Relaxed crystal structures

YAuO2 (R-3m), relaxed in HSE06:
{"group": "R-3m", "cell": {"a": 3.555, "c": 18.044}, "sites": [["Au", "3a", 0, 0, 0], ["Y", "3b", 0, 0, 0.5], ["O", "6c", 0, 0, 0.1117]]}

CaAu2ThO4 (C2/m), relaxed in HSE06:
{"group": "C2/m", "cell": {"a": 12.199, "b": 3.755, "c": 6.359, "beta": 100.55}, "sites": [["Th", "2a", 0, 0, 0], ["Ca", "2d", 0, 0.5, 0.5], ["Au", "4i", 0.2475, 0, 0.7628], ["O", "4i", 0.0811, 0, 0.7052], ["O", "4i", 0.5843, 0, 0.1854]]}

SrAu2ThO4 (C2/m), relaxed in HSE06:
{"group": "C2/m", "cell": {"a": 12.241, "b": 3.826, "c": 6.686, "beta": 101.25}, "sites": [["Th", "2a", 0, 0, 0], ["Sr", "2d", 0, 0.5, 0.5], ["Au", "4i", 0.2473, 0, 0.7783], ["O", "4i", 0.0811, 0, 0.723], ["O", "4i", 0.5852, 0, 0.1729]]}

BaAu2ThO4 (C2/m), relaxed in HSE06:
{"group": "C2/m", "cell": {"a": 12.282, "b": 3.888, "c": 7.055, "beta": 101.47}, "sites": [["Th", "2a", 0, 0, 0], ["Ba", "2d", 0, 0.5, 0.5], ["Au", "4i", 0.2479, 0, 0.7938], ["O", "4i", 0.082, 0, 0.7408], ["O", "4i", 0.5856, 0, 0.1605]]}

LaLuAu2O4 (C2/m), relaxed in HSE06:
{"group": "C2/m", "cell": {"a": 12.183, "b": 3.665, "c": 6.385, "beta": 100.06}, "sites": [["Lu", "2a", 0, 0, 0], ["La", "2d", 0, 0.5, 0.5], ["Au", "4i", 0.25, 0, 0.7686], ["O", "4i", 0.0821, 0, 0.7152], ["O", "4i", 0.583, 0, 0.1753]]}

AuAlO2 (I-4m2), relaxed in HSE06:
{"group": "I-4m2", "cell": {"a": 3.06, "c": 11.764}, "sites": [["Al", "2a", 0, 0, 0], ["Au", "2c", 0, 0.5, 0.25], ["O", "4f", 0, 0.5, 0.0762]]}

SrAu2ThO4 (P2/m), relaxed in HSE06:
{"group": "P2/m", "cell": {"a": 6.411, "b": 3.837, "c": 6.653, "beta": 110.73}, "sites": [["Th", "1a", 0, 0, 0], ["Sr", "1f", 0, 0.5, 0.5], ["Au", "1g", 0.5, 0, 0.5], ["Au", "1e", 0.5, 0.5, 0], ["O", "2m", 0.1663, 0, 0.3609], ["O", "2n", 0.1686, 0.5, 0.9147]]}
